Relaxed structures: In0.5625Ga0.4375As/In0.5625Al0.4375As0.625P0.375 on AlP0.3125Sb0.6875(001)

Each layer is strained to the substrate's lattice, and an alloy is one quasirandom cell.

Bulk In0.5625Ga0.4375As, strained in its (001) plane (16 As, 7 Ga and 9 In atoms), relaxed in r2SCAN+rVV10:
32
Lattice="8.4075 0 0 0 8.4075 0 0 0 11.686" pbc="T T T"
Ga 4.244 4.24 0.779
In 8.374 4.237 0.778
In 4.241 8.371 0.788
In 8.367 8.363 0.791
As 2.199 4.31 2.162
As 6.215 4.205 2.274
As 2.101 8.298 2.305
As 6.302 0.004 2.418
In 2.118 2.152 3.676
Ga 6.285 2.158 3.695
Ga 2.122 6.249 3.663
Ga 6.287 6.255 3.679
As 0.001 6.199 5.002
As 4.203 6.214 5.032
As 4.307 2.197 5.142
As 8.301 2.205 5.111
Ga 4.237 4.242 6.512
Ga 8.373 4.239 6.503
In 4.238 8.373 6.527
In 8.366 8.371 6.522
As 2.101 4.208 7.808
As 6.305 4.311 7.923
As 2.108 0.007 8.01
As 6.291 8.303 8.126
In 2.125 2.167 9.469
In 6.286 2.159 9.475
In 2.124 6.25 9.462
Ga 6.289 6.25 9.467
As 8.303 6.29 10.865
As 0.004 2.104 10.984
As 4.313 6.197 10.955
As 4.205 2.209 11.074

Bulk In0.5625Al0.4375As0.625P0.375, strained in its (001) plane (7 Al, 10 As, 9 In and 6 P atoms), relaxed in r2SCAN+rVV10:
32
Lattice="8.4075 0 0 0 8.4075 0 0 0 11.3556" pbc="T T T"
In 8.403 0.036 0.622
Al 8.393 4.169 0.611
In 4.211 0.089 0.67
In 4.214 4.128 0.668
P 6.424 4.189 1.965
P 6.322 0.016 2.103
As 1.982 4.078 2.072
As 2.085 0.121 2.219
In 6.375 2.153 3.521
In 6.331 6.258 3.475
Al 2.035 2.156 3.595
In 2.085 6.253 3.552
As 4.112 2.213 4.941
P 0.098 2.21 4.976
As 4.227 6.202 5.056
As 8.39 6.211 5.093
In 0.032 0.086 6.413
Al 0.028 4.124 6.406
Al 4.178 4.168 6.439
In 4.168 0.037 6.453
As 6.317 4.066 7.72
As 2.089 4.186 7.835
As 6.327 0.115 7.926
As 2.072 0.005 8.043
In 6.372 6.24 9.224
Al 2.084 2.15 9.288
Al 6.321 2.151 9.271
Al 2.032 6.249 9.264
P 4.213 2.12 10.464
P 8.396 2.217 10.552
As 4.108 6.301 10.583
P 0.097 6.193 10.668

A superlattice of the two layers (9 Al, 39 As, 11 Ga, 28 In and 9 P atoms), relaxed in r2SCAN:
96
Lattice="8.4075 0 0 0 8.4075 0 0 0 34.5729" pbc="T T T"
In 4.225 0.006 0.807
In 8.398 0.04 0.831
Ga 4.226 4.197 0.792
In 8.4 4.162 0.768
As 2.197 4.277 2.19
As 6.225 4.175 2.251
As 6.304 0.028 2.412
As 2.113 8.323 2.352
Ga 6.297 6.251 3.642
In 2.123 2.152 3.733
Ga 6.284 2.158 3.709
Ga 2.119 6.244 3.66
As 4.215 6.208 5.011
As 8.403 6.197 4.994
As 8.293 2.203 5.131
As 4.32 2.194 5.166
Ga 4.242 4.248 6.507
Ga 8.369 4.242 6.503
In 4.243 8.359 6.526
In 8.361 8.363 6.527
As 2.105 4.213 7.795
As 6.302 4.314 7.918
As 2.11 0.006 8.005
As 6.289 8.303 8.13
In 2.129 2.175 9.459
In 6.284 2.166 9.471
In 2.128 6.246 9.452
Ga 6.286 6.245 9.457
As 8.303 6.27 10.838
As 4.313 6.193 10.944
As 0.006 2.12 10.973
As 4.203 2.216 11.074
In 8.364 8.352 12.417
Ga 4.243 4.249 12.467
In 8.37 4.246 12.473
In 4.24 8.366 12.456
As 2.199 4.327 13.856
As 2.079 8.284 13.937
As 6.209 4.22 13.973
As 6.322 8.399 14.052
In 2.093 2.126 15.301
Ga 6.3 2.128 15.333
Ga 2.105 6.28 15.351
Ga 6.296 6.286 15.374
As 4.295 2.088 16.717
As 0.001 6.202 16.729
As 4.193 6.327 16.704
As 8.302 2.209 16.76
In 4.236 4.201 18.222
Al 8.346 4.206 18.198
In 8.364 8.407 18.206
In 4.237 0.013 18.286
As 1.981 4.103 19.604
P 6.408 4.221 19.576
P 6.325 8.402 19.736
As 2.072 0.104 19.775
Al 2.035 2.164 21.129
In 6.361 2.159 21.099
In 2.076 6.252 21.13
In 6.333 6.26 21.112
P 0.105 2.218 22.527
As 4.095 2.218 22.505
As 4.208 6.203 22.647
As 8.403 6.213 22.695
In 4.159 0.046 24.025
In 0.039 0.102 23.981
Al 0.034 4.117 23.974
Al 4.17 4.166 24.012
As 6.319 4.062 25.276
As 2.085 4.183 25.4
As 6.327 0.119 25.489
As 2.069 0.008 25.618
Al 2.083 2.155 26.847
Al 6.325 2.156 26.83
Al 2.029 6.242 26.826
In 6.376 6.236 26.779
P 4.212 2.137 28.003
P 8.402 2.22 28.109
As 4.107 6.285 28.133
P 0.101 6.188 28.234
In 0.012 0.041 29.531
In 4.208 0.096 29.53
Al 8.401 4.161 29.532
In 4.207 4.12 29.592
P 6.427 4.169 30.873
P 6.306 0.026 30.958
As 1.982 4.062 31.016
As 2.118 0.132 31.109
In 6.315 6.275 32.315
In 6.367 2.124 32.421
In 2.113 6.272 32.444
Al 2.05 2.129 32.538
P 0.083 2.083 33.87
As 4.139 2.205 33.896
As 4.258 6.201 33.94
As 8.372 6.323 33.898
